Relaxed structures: amorphous SiO2/HfO2 with an oxide layer of 75% Be and 25% Al

Each slab has the added oxide between SiO2 below and HfO2 above. Learned potentials melted, quenched and relaxed it. DFT then relaxed only its middle, for up to 12 steps.

A slab (Al2Be6Hf24O105Si24), relaxed in r2SCAN:
161
Lattice="10.5 0 0 0 10.5 0 0 0 28" pbc="T T F"
O 8.34 2.939 5.253
O 9.342 5.638 5.493
O 2.795 9.296 5.684
O 4.373 0.968 5.841
O 0.24 7.899 5.817
O 0.444 3.66 5.851
Si 9.357 4.074 5.939
O 2.63 5.498 5.958
O 7.881 7.636 6.214
O 5.598 9.187 6.263
O 5.832 3.13 6.382
Si 9.432 7.019 6.36
Si 4.148 9.952 6.389
O 2.979 3.093 6.458
Si 1.805 4.212 6.583
O 5.072 6.774 6.551
Si 1.552 8.604 6.556
Si 4.413 2.364 6.69
Si 7.42 2.819 6.662
Si 6.339 7.835 6.828
Si 3.541 6.37 7.006
O 8.438 3.956 7.337
O 2.469 7.542 7.421
O 0.802 9.751 7.42
O 7.462 1.465 7.595
O 9.897 6.681 7.9
O 1.189 4.68 8.04
O 3.784 10.035 7.981
O 4.423 2.023 8.278
O 3.766 5.393 8.281
O 6.7 7.83 8.405
O 9.77 1.144 8.646
Si 0.62 0.262 8.659
O 1.883 1.278 8.659
Si 3.447 0.871 8.843
Si 0.252 5.694 8.901
Si 8.202 1.289 9.049
Si 3.107 5.934 9.69
O 1.554 6.437 9.661
O 7.806 10.44 9.828
O 9.858 4.894 9.897
Si 5.931 7.668 9.852
O 0.597 9.882 10.024
O 8.093 2.592 10.108
O 4.266 7.18 10.079
O 3.593 0.535 10.391
Be 8.921 3.949 10.476
O 6.866 6.574 10.555
O 5.777 9.09 10.599
O 6.012 1.447 10.693
O 5.869 4.163 10.916
O 3.265 4.889 10.873
Si 6.639 10.44 10.983
Si 6.719 2.815 11.312
Be 3.628 7.804 11.514
O 2.313 8.443 11.46
Si 1.141 9.513 11.507
Si 6.846 5.334 11.601
O 8.103 4.294 11.714
Si 3.224 0.959 11.921
O 2.983 2.561 12.013
O 1.737 0.352 12.235
Si 3.047 4.129 12.278
O 10.366 9.038 12.423
O 7.072 10.421 12.507
O 4.1 7.174 12.842
O 4.391 0.439 12.853
O 6.473 2.557 12.934
O 1.651 4.685 12.9
O 6.551 5.923 13.032
O 4.263 4.375 13.341
O 10.387 6.641 13.529
Al 5.956 0.788 13.601
Si 9.941 8.204 13.734
Al 5.161 5.864 14.008
Be 5.453 3.305 14.056
Si 1.075 5.664 14.054
Si 3.401 7.716 14.228
O 8.489 8.397 14.349
O 2.858 9.175 14.373
O 2.315 6.562 14.623
O 5.219 1.962 14.866
O 0.391 8.702 15.038
Be 1.608 9.74 14.963
O 4.754 7.34 15.139
O 6.305 10.198 15.128
O 5.653 4.568 15.236
Be 7.365 8.963 15.228
O 0.547 4.775 15.287
O 1.392 0.609 15.672
Be 2.1 1.942 15.972
Hf 5.103 0.757 16.48
O 7.116 8.085 16.577
O 3.491 2.388 16.682
Hf 10.151 7.943 16.831
O 3.789 9.617 16.848
O 9.027 9.824 16.835
O 1.079 2.666 16.863
O 9.11 6.099 16.875
O 9.155 2.684 16.985
Hf 5.064 4.05 17.023
Hf 10.425 4.473 17.118
Hf 10.392 0.843 17.233
Hf 5.151 8.021 17.163
O 4.302 6.035 17.265
O 1.132 6.652 17.398
O 6.118 2.257 17.481
O 0.859 9.324 17.667
O 6 10.082 17.888
O 6.667 4.596 18.086
Hf 7.821 2.778 18.424
Hf 7.792 6.233 18.426
Hf 7.736 9.456 18.393
Hf 2.411 2.622 18.513
Hf 2.681 6.032 18.457
Hf 2.597 9.806 18.488
O 1.349 4.418 18.598
O 1.181 0.987 18.766
O 6.383 7.633 18.825
O 9.116 7.878 18.833
O 8.772 0.879 18.867
O 3.743 0.958 18.933
O 3.853 4.177 18.872
O 9.054 4.437 18.935
O 3.534 7.947 18.88
O 2.616 2.632 20.578
O 7.868 2.631 20.569
O 2.618 6.131 20.58
O 7.869 6.131 20.569
O 2.616 9.633 20.579
O 7.867 9.633 20.569
O 5.142 2.627 20.774
O 10.395 2.629 20.769
O 5.143 6.126 20.772
O 10.396 6.129 20.767
O 5.142 9.627 20.774
O 10.394 9.627 20.77
Hf 4.029 0.878 21.066
Hf 9.281 0.878 21.054
Hf 4.029 4.377 21.065
Hf 9.281 4.378 21.053
Hf 4.031 7.877 21.064
Hf 9.282 7.877 21.053
Hf 1.364 2.627 22.162
Hf 6.619 2.626 22.156
Hf 1.364 6.127 22.161
Hf 6.618 6.126 22.155
Hf 1.365 9.626 22.162
Hf 6.618 9.626 22.156
O 2.659 0.881 22.538
O 7.911 0.88 22.526
O 2.659 4.378 22.537
O 7.911 4.379 22.524
O 2.659 7.88 22.535
O 7.91 7.879 22.523
O 0.218 0.877 22.582
O 5.472 0.876 22.587
O 0.217 4.378 22.583
O 5.471 4.377 22.587
O 0.217 7.876 22.584
O 5.471 7.876 22.587

A slab (Al2Be6Hf24O105Si24), relaxed in r2SCAN:
161
Lattice="10.5 0 0 0 10.5 0 0 0 28" pbc="T T F"
O 6.88 1.986 5.367
O 9.453 3.037 5.356
O 0.9 5.006 5.46
O 8.8 5.603 5.581
O 7.811 8.13 5.602
O 8.746 0.333 5.74
O 3.539 5.602 5.758
Si 8.409 1.913 5.943
O 6.226 5.941 5.86
O 4.389 0.881 6.019
Si 9.922 4.499 5.976
O 1.839 7.519 5.971
O 4.967 3.49 6.065
Si 2.026 5.938 6.224
Si 7.684 6.596 6.203
Si 5.539 1.998 6.289
O 10.185 8.838 6.289
O 2.057 10.131 6.271
Si 4.941 5.082 6.376
Si 8.664 9.329 6.35
Si 1.22 8.806 6.713
Si 3.386 0.126 7.061
O 8.416 2.32 7.514
O 10.035 4.465 7.605
O 3.985 9.291 7.746
O 5.978 1.661 7.835
O 1.813 5.718 7.825
O 7.998 6.759 7.818
O 8.048 9.364 7.87
O 4.933 5.23 7.98
O 3.024 1.074 8.304
O 1.264 8.725 8.335
O 1.68 3.224 8.402
Si 0.859 4.606 8.519
O 5.887 7.891 8.529
Si 7.259 2.281 8.629
Si 7.469 8.053 8.67
Si 4.512 8.521 9.047
Si 2.72 2.333 9.225
O 6.67 3.692 9.184
Si 5.179 4.379 9.339
O 4.043 3.202 9.568
O 3.268 7.697 9.667
Si 1.79 8.375 9.779
O 7.875 1.574 9.958
O 0.672 4.788 10.111
O 7.987 7.967 10.199
O 4.916 9.626 10.186
O 1.884 1.789 10.501
O 5.182 5.372 10.572
O 0.823 7.35 10.56
O 1.72 9.72 10.643
Si 1.157 0.563 11.291
O 10.001 0.739 11.251
Si 8.788 1.829 11.269
O 9.537 3.276 11.36
Si 0.325 4.193 11.573
Si 7.593 7.795 11.775
Si 5.197 9.835 11.778
Si 1.188 6.675 11.958
O 2.659 6.003 12.081
O 6.538 8.966 12.126
O 5.33 0.88 12.161
Al 5.759 5.321 12.193
O 7.171 6.308 12.207
O 1.566 3.546 12.442
O 0.03 5.589 12.428
Be 5.993 2.192 12.459
O 7.777 1.906 12.586
O 4.035 9.052 12.618
O 5.367 3.628 12.723
O 1.567 0.634 12.829
O 8.851 8.124 12.781
O 1.25 7.709 13.22
O 4.709 6.073 13.482
Al 1.41 2.148 13.58
Hf 3.355 4.444 13.589
Hf 3.318 7.567 13.596
O 10.354 2.404 14.243
Si 8.698 8.675 14.301
O 8.28 10.199 14.373
Hf 8.685 1.586 14.513
O 2.726 2.666 14.574
O 2.12 5.646 14.612
Hf 0.282 6.487 14.803
O 9.018 5.456 15.026
O 10.044 8.311 15.09
O 7.54 7.854 15.197
Be 7.739 6.329 15.27
O 4.283 4.319 15.538
O 3.22 8.222 15.461
O 7.573 2.873 15.572
Be 8.171 4.341 15.894
O 6.917 5.385 16.201
O 9.327 1.1 16.589
Hf 3.068 2.994 16.576
O 0.614 6.688 16.781
O 5.325 7.511 16.861
O 6.579 0.191 17.042
Hf 5 5.445 17.021
Si 3.709 7.955 16.967
O 1.399 4.06 17.064
O 3.754 1.321 17.25
Hf 7.178 8.602 17.289
Hf 7.637 1.955 17.438
O 3.14 6.454 17.448
O 8.651 4.123 17.493
Be 1.645 5.677 17.481
Be 7.605 5.392 17.798
O 8.23 6.84 17.936
O 8.979 9.219 17.95
O 4.123 3.933 18.037
O 3.65 9.203 17.951
Hf 4.926 0.193 18.36
Hf 10.204 0.33 18.38
Hf 10.41 3.614 18.434
Hf 10.14 7.473 18.384
O 6.296 5.03 18.667
O 1.013 1.923 18.755
O 6.056 2.161 18.818
O 0.81 9.084 18.835
O 8.943 1.91 18.919
O 0.707 5.537 18.898
O 6.237 9.068 18.922
Be 5.322 3.648 18.982
O 4.99 0.249 20.517
O 10.239 0.247 20.514
O 4.989 3.747 20.518
O 10.238 3.742 20.51
O 4.989 7.247 20.517
O 10.237 7.246 20.51
O 2.27 0.246 20.708
O 7.52 0.252 20.712
O 2.269 3.748 20.705
O 7.518 3.749 20.711
O 2.268 7.247 20.71
O 7.518 7.25 20.717
Hf 1.155 1.996 20.991
Hf 6.404 2 21.001
Hf 1.156 5.495 20.992
Hf 6.406 5.499 21.002
Hf 1.156 8.997 20.993
Hf 6.407 9.001 21
Hf 3.742 0.246 22.1
Hf 8.993 0.249 22.1
Hf 3.74 3.747 22.101
Hf 8.994 3.747 22.098
Hf 3.743 7.246 22.102
Hf 8.996 7.247 22.101
O 2.597 1.999 22.517
O 5.04 1.997 22.477
O 7.849 2 22.525
O 10.292 1.998 22.47
O 2.597 5.496 22.522
O 5.04 5.498 22.476
O 7.851 5.498 22.528
O 10.292 5.495 22.467
O 2.598 8.998 22.523
O 5.04 8.996 22.473
O 7.85 9.003 22.527
O 10.292 8.992 22.469

A slab (Al2Be6Hf24O105Si24), relaxed in r2SCAN:
161
Lattice="10.5 0 0 0 10.5 0 0 0 29" pbc="T T F"
O 8.882 0.385 5.495
O 0.942 1.291 5.589
O 3.593 0.827 5.722
O 0.524 9.231 5.718
O 6.196 0.616 5.808
O 0.556 6.672 5.95
Si 10.387 0.167 6.075
O 2.601 3.229 6.231
Si 7.65 1.052 6.341
Si 2.325 1.642 6.332
O 7.774 2.646 6.288
O 9.667 4.363 6.447
O 2.803 8.039 6.454
O 5.389 7.23 6.637
Si 1.197 8.036 6.571
Si 4.857 0.524 6.706
O 7.023 5.058 6.711
O 4.294 5.002 7.042
Si 0.125 5.529 7.016
Si 8.195 3.984 7.067
Si 5.708 5.776 7.299
Si 4.173 8.086 7.315
Si 2.924 4.26 7.446
O 4.696 9.592 7.407
O 10.269 0.291 7.686
O 1.544 5.079 7.676
O 7.701 0.554 7.893
O 2.305 1.253 7.935
O 4.858 1.587 7.964
O 9.619 6.216 8.11
O 0.794 8.129 8.168
O 8.791 8.791 8.59
Si 8.999 10.402 8.596
O 8.339 3.732 8.664
Si 3.509 1.893 8.841
O 3.883 7.493 8.809
Si 9.894 7.629 8.846
O 3.242 3.494 8.851
O 5.988 5.991 8.887
Si 4.796 6.598 9.811
O 8.938 0.305 10.15
O 3.775 1.238 10.283
Si 8.038 3.846 10.271
O 10.242 7.548 10.402
O 3.664 5.661 10.453
O 6.765 4.676 10.849
O 7.746 2.415 10.915
O 6.275 0.272 10.992
O 9.329 4.485 10.959
O 1.231 5.274 10.992
Si 7.777 0.851 11.136
O 5.612 7.041 11.154
Be 0.669 8.258 11.345
Si 4.727 0.633 11.473
Si 2.545 5.971 11.564
O 2.248 7.677 11.804
Si 0.006 4.877 11.949
Si 6.445 5.851 11.901
O 4.045 9.701 11.875
O 0.294 9.553 12.057
O 7.776 6.484 12.437
O 8.437 0.484 12.635
O 4.822 1.714 12.64
Si 3.273 8.658 12.84
O 0.373 3.598 12.889
O 10.248 6.178 12.91
O 2.915 5.344 12.968
Si 9.59 9.825 13.023
O 5.707 5.199 13.242
Si 8.889 6.868 13.503
O 8.827 8.486 13.471
O 4.226 7.642 13.624
Be 6.271 3.831 13.928
O 2.401 9.517 13.909
O 7.541 3.016 13.959
Al 4.174 5.936 13.978
Be 4.703 1.988 14.097
Si 0.902 3.307 14.389
O 9.954 0.016 14.493
O 2.068 2.187 14.471
Hf 8.403 1.563 14.834
O 5.19 3.257 14.88
O 4.412 0.795 15.049
O 8.681 6.32 14.984
O 10.166 2.647 15.232
O 1.177 4.712 15.178
Hf 2.451 0.391 15.265
O 0.405 7.908 15.474
O 7.078 0.183 15.599
O 3.854 5.437 15.604
Al 10.304 9.433 15.878
Hf 10.361 6.158 16.127
Be 2.43 5.01 16.161
Be 7.442 9.419 16.431
Be 9.742 3.022 16.723
O 1.029 10.415 16.667
Hf 5.305 0.373 16.759
Hf 4.819 3.953 16.757
O 8.613 1.885 16.875
O 9.371 4.502 16.937
O 8.884 9.17 16.9
O 2.825 3.585 17.039
O 1.779 6.081 17.135
O 6.129 8.891 17.1
O 3.408 10.318 17.143
O 5.401 2.149 17.514
O 5.878 5.504 17.457
O 9.753 6.712 18.116
Hf 5.67 7.257 18.233
O 0.101 2.879 18.384
Hf 1.936 10.211 18.632
Hf 8.947 1.45 18.81
O 3.74 8.091 18.848
Hf 2.079 3.433 18.902
Hf 9.518 4.773 18.904
Hf 9.341 8.63 18.86
O 10.425 0.096 18.969
Hf 2.077 6.696 18.967
O 0.981 8.404 19.041
O 3.499 5.055 19.06
O 2.762 1.533 19.203
O 7.435 7.381 19.165
O 7.779 10.319 19.18
O 8.038 3.323 19.317
O 0.91 5.049 19.584
O 5.306 6.765 20.305
O 5.229 10.316 20.319
O 5.263 3.253 20.367
O 8.716 5.271 20.79
O 8.808 8.565 20.829
O 2.755 10.105 20.843
Hf 4.241 1.541 20.876
O 8.701 1.516 20.886
O 2.824 3.35 20.937
Hf 4.276 8.571 20.945
Hf 4.327 5 20.954
O 2.859 6.819 20.97
Hf 7.212 3.307 21.202
Hf 7.211 6.811 21.201
Hf 7.212 10.308 21.205
O 6.322 1.558 21.827
O 6.323 5.059 21.82
O 6.321 8.558 21.828
O 0.297 3.299 21.858
O 0.296 6.804 21.861
O 0.296 10.302 21.87
Hf 9.733 1.556 22.574
Hf 9.735 5.057 22.562
Hf 9.734 8.557 22.57
O 3.374 1.554 22.748
O 3.376 5.058 22.746
Hf 2.047 3.304 22.795
Hf 2.048 6.805 22.797
O 3.378 8.557 22.758
Hf 2.049 10.302 22.8
O 8.52 3.306 22.921
O 8.518 6.801 22.917
O 8.517 10.302 22.927
O 1.008 1.557 23.643
O 1.009 5.052 23.634
O 1.007 8.551 23.642

A slab (Al2Be6Hf24O105Si24), relaxed in r2SCAN:
161
Lattice="10.5 0 0 0 10.5 0 0 0 28" pbc="T T F"
O 8.595 2.858 5.288
O 0.786 3.398 5.464
O 10.207 0.818 5.553
O 5.875 2.416 5.61
O 2.65 5.409 5.627
O 3.262 2.797 5.763
O 3.583 8.041 5.837
O 1.741 9.798 5.829
Si 10.053 2.413 5.891
O 4.184 0.282 6.049
Si 7.246 3.088 6.19
Si 2.167 3.931 6.168
O 9.866 8.601 6.247
Si 4.482 1.883 6.294
O 5.073 6.066 6.401
Si 3.532 6.531 6.441
O 7.477 7.368 6.438
Si 3.209 9.513 6.424
Si 0.245 10.005 6.363
O 7.181 4.684 6.472
Si 6.567 6.095 6.975
Si 8.673 8.107 7.271
O 10.048 2.59 7.501
O 7.49 2.323 7.599
O 2.063 4.099 7.802
O 4.572 2.184 7.883
O 2.935 6.519 7.961
O 3.147 9.309 8.026
O 0.291 10.341 7.953
O 8.343 9.506 8.066
Si 8.811 2.454 8.521
O 8.938 7.068 8.54
O 6.499 6.269 8.596
Si 2.335 5.307 8.873
Si 9.527 10.202 8.963
O 5.866 0.08 9.137
Si 4.865 1.387 9.271
O 8.98 1.156 9.435
O 8.755 3.817 9.355
Si 7.639 6.896 9.543
Si 3.237 9.576 9.642
O 3.475 0.675 9.81
O 1.115 5.754 9.82
O 3.405 4.651 9.939
O 7.038 8.291 10.045
O 1.959 8.899 10.319
O 9.826 9.462 10.278
O 5.521 2.336 10.374
Si 6.188 9.591 10.394
O 7.888 5.878 10.737
O 4.57 8.955 10.67
Si 8.548 4.41 10.835
Si 0.531 8.896 11.143
Si 0.453 5.924 11.298
O 10.389 7.423 11.326
O 9.966 4.673 11.534
Si 3.807 4.882 11.506
O 7.665 3.358 11.654
O 3.753 6.47 11.721
O 6.755 10.263 11.69
Si 6.088 2.982 11.755
O 5.313 4.382 11.863
Al 4.687 7.783 12.209
O 0.666 9.832 12.393
O 2.885 4.008 12.54
O 1.309 5.963 12.64
O 6.337 7.423 12.713
Be 7.102 0.688 12.814
O 6.054 1.92 12.972
Be 0.902 9.467 13.782
O 4.474 8.119 14.035
O 1.912 8.232 14
O 7.974 0.904 14.083
Si 1.533 6.622 14.073
Si 2.907 4.113 14.183
Si 6.008 7.413 14.288
Be 6.565 1.769 14.551
O 4.309 3.639 14.721
O 2.752 5.705 14.665
O 1.699 3.292 14.917
Be 3.234 8.607 14.946
O 0.186 10.204 14.948
O 5.914 5.942 15.037
O 0.338 6.497 15.112
Be 5.557 4.345 15.209
O 5.739 0.484 15.271
Al 9.141 0.494 15.302
O 6.883 8.16 15.432
O 3.083 10.148 15.372
O 6.607 3.096 15.451
Be 4.228 0.656 15.591
O 9.616 1.857 16.418
O 2.451 7.986 16.482
Hf 1.397 9.777 16.564
Hf 0.892 2.942 16.668
O 8.442 10.101 16.694
Hf 6.386 9.79 16.836
O 4.272 1.511 16.897
O 4.893 8.29 16.867
Hf 0.89 6.598 17.031
O 0.035 4.728 17.064
O 5.245 4.704 17.084
Hf 6.208 6.651 17.068
O 10.467 8.347 17.059
O 1.559 1.141 17.274
Hf 6.005 2.691 17.312
O 8.023 6.075 17.517
O 6.85 0.963 17.979
O 2.404 3.39 17.98
O 7.078 8.345 18.15
Hf 8.833 1.321 18.295
O 7.705 3.264 18.261
O 2.467 6.314 18.332
Hf 3.606 8.211 18.381
Hf 9.002 8.319 18.424
Hf 3.242 1.115 18.518
Hf 3.74 4.741 18.494
Hf 9.085 4.685 18.466
O 2.27 9.724 18.483
O 10.163 2.88 18.894
O 4.994 6.546 18.887
O 10.138 6.572 18.923
O 4.726 10.043 18.858
O 4.774 2.942 18.998
O 9.804 10.106 18.962
O 3.662 1.263 20.575
O 8.912 1.268 20.569
O 3.658 4.766 20.572
O 8.907 4.768 20.57
O 3.66 8.266 20.575
O 8.91 8.26 20.572
O 0.937 1.261 20.771
O 6.189 1.263 20.761
O 0.935 4.763 20.775
O 6.185 4.763 20.763
O 0.937 8.256 20.773
O 6.187 8.263 20.763
Hf 5.071 3.012 21.053
Hf 10.323 3.012 21.056
Hf 5.071 6.513 21.052
Hf 10.321 6.51 21.062
Hf 5.071 10.013 21.057
Hf 10.325 10.01 21.056
Hf 2.409 1.26 22.16
Hf 7.659 1.263 22.152
Hf 2.409 4.76 22.161
Hf 7.655 4.762 22.154
Hf 2.409 8.259 22.162
Hf 7.656 8.261 22.154
O 3.702 3.012 22.526
O 8.95 3.015 22.525
O 3.705 6.513 22.529
O 8.95 6.511 22.534
O 3.702 10.015 22.532
O 8.95 10.015 22.522
O 1.26 3.011 22.587
O 6.508 3.012 22.579
O 1.262 6.51 22.593
O 6.509 6.513 22.578
O 1.26 10.009 22.585
O 6.51 10.013 22.58

A slab (Al2Be6Hf24O105Si24), relaxed in r2SCAN:
161
Lattice="10.5 0 0 0 10.5 0 0 0 28" pbc="T T F"
O 2.804 2.815 5.448
O 8.186 3.61 5.429
O 5.684 2.677 5.596
O 4.209 0.537 5.659
O 9.304 6.249 5.686
O 7.726 0.898 5.813
O 0.268 4.088 5.769
O 0.856 7.983 5.871
Si 4.201 2.12 6.021
Si 7.235 2.443 6.104
Si 9.264 4.665 6.103
O 8.827 8.846 6.112
O 6.186 9.282 6.092
O 3.549 8.567 6.179
Si 1.425 3.113 6.34
Si 9.853 7.605 6.422
Si 4.667 9.713 6.48
Si 7.643 9.903 6.505
O 0.707 1.694 6.734
Si 2.077 8.446 6.854
O 1.689 9.894 7.459
O 4.124 2.274 7.627
O 7.365 2.613 7.726
O 1.978 3.761 7.725
O 8.797 4.752 7.657
Si 0.971 0.713 8.016
O 10.065 7.369 8.048
O 2.145 7.383 8.087
O 4.688 10.034 8.068
O 7.71 10.076 8.116
Si 2.926 2.761 8.594
Si 7.881 3.848 8.644
O 10.11 0.345 8.779
O 1.993 1.491 9.024
Si 0.854 7.152 9.052
O 6.452 4.447 9.243
Si 8.674 10.294 9.4
Si 4.907 9.6 9.549
O 4.38 6.081 9.611
O 3.783 3.556 9.697
O 8.913 3.441 9.815
O 5.743 8.255 9.887
Si 5.005 4.609 9.982
O 1.084 5.856 9.991
O 3.47 8.845 9.997
O 0.868 8.38 10.175
O 8.599 8.871 10.164
O 5.27 0.369 10.385
O 8.149 0.904 10.46
Si 4.44 7.432 10.479
Be 2.093 9.223 10.591
Al 9.91 3.06 11.18
O 3.32 1.414 11.636
O 0.712 1.969 11.569
O 5.167 4.577 11.585
Si 1.209 5.647 11.623
O 8.649 6.583 11.587
Si 8.37 8.151 11.619
Si 4.865 1.021 11.828
Be 0.499 8.546 11.839
Si 7.612 1.38 11.931
O 6.125 2.06 11.914
O 10.413 4.65 11.925
O 1.6 9.932 11.871
O 4 7.371 11.959
O 2.564 4.926 12.085
Si 1.848 1.052 12.291
O 8.69 2.527 12.415
O 1.016 7.07 12.426
O 6.964 8.43 12.366
Be 9.113 5.479 12.489
O 9.596 8.863 12.494
Si 4.056 4.616 12.766
O 7.584 0.193 13.004
O 5.03 10.421 12.984
Be 4.107 7.307 13.502
Si 6.258 9.439 13.487
O 3.883 3.267 13.615
O 4.532 5.722 13.846
O 1.969 1.306 13.874
O 8.733 4.902 13.871
Be 1.349 7.4 13.997
O 5.183 8.273 14.158
Hf 9.503 2.696 14.414
O 9.798 0.781 14.493
O 2.749 7.154 14.477
Hf 9.117 9.482 14.508
O 0.668 3.596 14.84
O 0.164 7.94 14.804
Be 3.477 5.909 15.012
O 7.058 9.521 14.963
Hf 2.614 2.807 15.1
Si 8.092 5.543 15.243
O 7.543 7.048 15.242
O 6.878 4.542 15.598
O 3.12 4.719 15.886
Hf 5.87 7.907 16.037
O 9.421 5.68 16.25
O 9.012 2.859 16.309
O 4.194 2.343 16.438
O 9.422 9.21 16.476
O 4.503 9.5 16.643
Hf 5.282 4.135 16.719
O 4.844 6.257 16.696
Hf 0.062 7.441 16.856
Hf 0.139 4.116 16.997
O 1.664 2.83 17.067
O 1.937 8.001 17.314
O 7.211 0.75 17.563
O 1.147 5.713 17.64
Al 5.746 10.366 17.558
O 6.69 8.799 17.699
O 6.527 3.461 18.04
Hf 3.118 6.063 18.072
Hf 3.075 9.374 18.142
O 2.015 0.504 18.157
Hf 3.102 2.119 18.231
Hf 8.189 2.421 18.219
Hf 8.523 9.562 18.224
O 3.967 4.227 18.502
O 9.664 7.866 18.603
O 4.563 0.593 18.669
O 9.46 0.75 18.724
O 9.662 3.846 18.656
O 4.105 7.66 18.761
O 3.075 2.401 20.324
O 8.326 2.409 20.327
O 3.08 5.907 20.323
O 8.329 5.905 20.328
O 3.079 9.412 20.327
O 8.33 9.405 20.328
O 0.354 2.406 20.523
O 5.604 2.404 20.521
O 0.356 5.904 20.517
O 5.606 5.907 20.524
O 0.356 9.405 20.525
O 5.608 9.406 20.518
Hf 4.489 0.654 20.811
Hf 9.742 0.655 20.811
Hf 4.493 4.155 20.807
Hf 9.74 4.155 20.811
Hf 4.494 7.657 20.809
Hf 9.742 7.654 20.812
Hf 1.827 2.404 21.91
Hf 7.075 2.404 21.911
Hf 1.828 5.903 21.906
Hf 7.079 5.904 21.914
Hf 1.828 9.405 21.913
Hf 7.077 9.405 21.911
O 0.679 0.656 22.339
O 3.121 0.657 22.287
O 5.928 0.654 22.337
O 8.369 0.657 22.282
O 0.681 4.158 22.336
O 3.122 4.154 22.277
O 5.93 4.155 22.336
O 8.371 4.157 22.286
O 0.681 7.652 22.337
O 3.122 7.657 22.279
O 5.931 7.659 22.339
O 8.372 7.655 22.284

A slab (Al2Be6Hf24O105Si24), relaxed in r2SCAN:
161
Lattice="10.5 0 0 0 10.5 0 0 0 28" pbc="T T F"
O 7.322 1.73 5.37
O 6.641 9.567 5.449
O 9.236 10.458 5.478
O 7.495 7.1 5.635
O 0.609 8.67 5.594
O 7.77 4.581 5.687
O 1.306 0.767 5.838
Si 7.697 0.242 5.922
O 10.034 6.24 5.901
O 4.83 7.526 6.037
O 2.22 6.694 6.095
Si 0.179 10.134 6.133
Si 6.352 8.117 6.181
O 3.028 2.708 6.308
Si 7.357 3.101 6.276
Si 8.454 5.959 6.278
O 4.219 4.967 6.398
Si 0.727 7.261 6.395
Si 3.73 6.478 6.662
O 5.844 3.1 6.893
Si 1.938 1.7 7.01
Si 4.263 3.494 7.064
O 8.655 2.882 7.205
O 7.672 0.173 7.556
O 0.671 2.4 7.811
O 6.643 8.289 7.764
O 0.143 10.117 7.763
O 8.443 6.073 7.911
O 0.541 7.594 7.996
O 2.887 0.908 8.097
O 3.634 6.554 8.259
Si 9.725 2.888 8.392
Si 7.491 9.409 8.565
O 3.903 3.24 8.657
Si 0.024 8.908 8.844
O 10.012 4.357 9.027
O 8.922 8.855 9.1
Si 3.407 1.814 9.339
Si 8.889 5.497 9.329
O 4.377 8.963 9.31
O 9.247 1.889 9.581
Si 4.119 7.387 9.552
O 6.721 9.911 9.88
O 4.668 1.044 9.98
O 5.455 6.61 10.011
O 7.568 4.992 10.145
O 0.934 8.996 10.22
O 9.648 6.565 10.264
Si 5.157 10.025 10.297
O 2.2 2.024 10.361
O 3.011 7.338 10.734
Si 6.273 5.605 10.953
Si 9.043 1.84 11.175
Si 1.859 8.251 11.389
O 7.579 2.243 11.645
O 5.406 4.377 11.567
O 9.371 0.386 11.766
Al 1.453 2.65 11.758
O 10.146 3.007 11.761
Si 9.846 6.975 11.794
O 4.962 9.68 11.822
Be 3.984 3.828 11.985
O 0.893 7.17 12.139
O 6.837 6.527 12.21
O 9.026 8.282 12.171
O 2.486 3.957 12.315
O 2.466 9.208 12.61
O 9.268 5.643 12.667
O 4.334 2.522 12.846
Be 9.855 4.104 12.876
Si 9.192 9.733 12.934
Hf 6.282 2.795 13.003
Be 4.088 9.497 12.999
O 1.643 1.719 13.259
Si 7.704 5.867 13.391
Be 2.932 2.796 13.52
O 7.242 4.369 13.651
O 0.051 9.773 13.762
Be 1.558 9.845 13.784
O 7.886 9.854 13.851
O 10.311 3.842 14.244
O 4.627 9.64 14.438
O 6.58 1.697 14.612
O 7.924 6.708 14.699
O 2.871 2.958 15.053
Hf 6.395 10.104 15.148
O 2.122 10.385 15.175
Hf 1.231 1.734 15.258
Si 9.779 4.046 15.708
O 8.434 3.339 15.92
Al 7.101 2.377 16.242
O 3.803 5.529 16.292
O 6.627 8.415 16.387
O 10.272 0.872 16.526
O 0.583 3.463 16.516
O 5.645 3.582 16.473
O 9.657 5.458 16.473
Hf 8.228 7.059 16.612
O 5.112 0.611 16.668
O 7.649 0.617 16.729
Hf 3.579 3.567 16.82
O 9.414 8.658 16.817
Hf 3.33 10.062 16.795
O 3.832 8.071 17.001
Be 9.085 10.364 17.064
O 2.367 1.647 17.197
Si 3.177 6.457 17.464
O 1.603 6.974 17.612
O 6.872 6.277 17.944
O 2.366 4.751 18.049
O 1.728 9.816 18.075
Hf 0.416 4.847 18.223
Hf 5.636 8.107 18.205
Hf 0.636 1.231 18.297
O 7.143 2.625 18.271
Hf 0.32 8.367 18.293
Hf 6.226 0.694 18.416
Hf 6.148 4.301 18.35
O 4.473 3.181 18.727
O 7.027 9.502 18.72
O 4.484 9.932 18.747
O 9.745 10.196 18.737
O 10.151 3.008 18.812
O 4.29 6.45 18.756
O 9.743 6.555 18.75
O 0.415 1.219 20.414
O 5.664 1.219 20.404
O 0.414 4.717 20.411
O 5.662 4.722 20.404
O 0.416 8.223 20.41
O 5.663 8.219 20.402
O 3.136 1.223 20.597
O 8.389 1.22 20.604
O 3.133 4.72 20.596
O 8.388 4.721 20.604
O 3.137 8.22 20.604
O 8.386 8.223 20.598
Hf 4.253 2.972 20.883
Hf 9.505 2.971 20.896
Hf 4.25 6.47 20.885
Hf 9.501 6.473 20.889
Hf 4.253 9.972 20.883
Hf 9.505 9.97 20.894
Hf 1.671 1.22 21.995
Hf 6.917 1.219 21.99
Hf 1.667 4.718 21.993
Hf 6.914 4.72 21.99
Hf 1.667 8.22 21.994
Hf 6.914 8.22 21.989
O 0.372 2.971 22.371
O 2.816 2.97 22.413
O 5.621 2.973 22.357
O 8.062 2.97 22.416
O 0.369 6.474 22.362
O 2.811 6.466 22.414
O 5.616 6.471 22.361
O 8.059 6.473 22.413
O 0.375 9.969 22.369
O 2.817 9.973 22.413
O 5.621 9.971 22.358
O 8.063 9.968 22.417
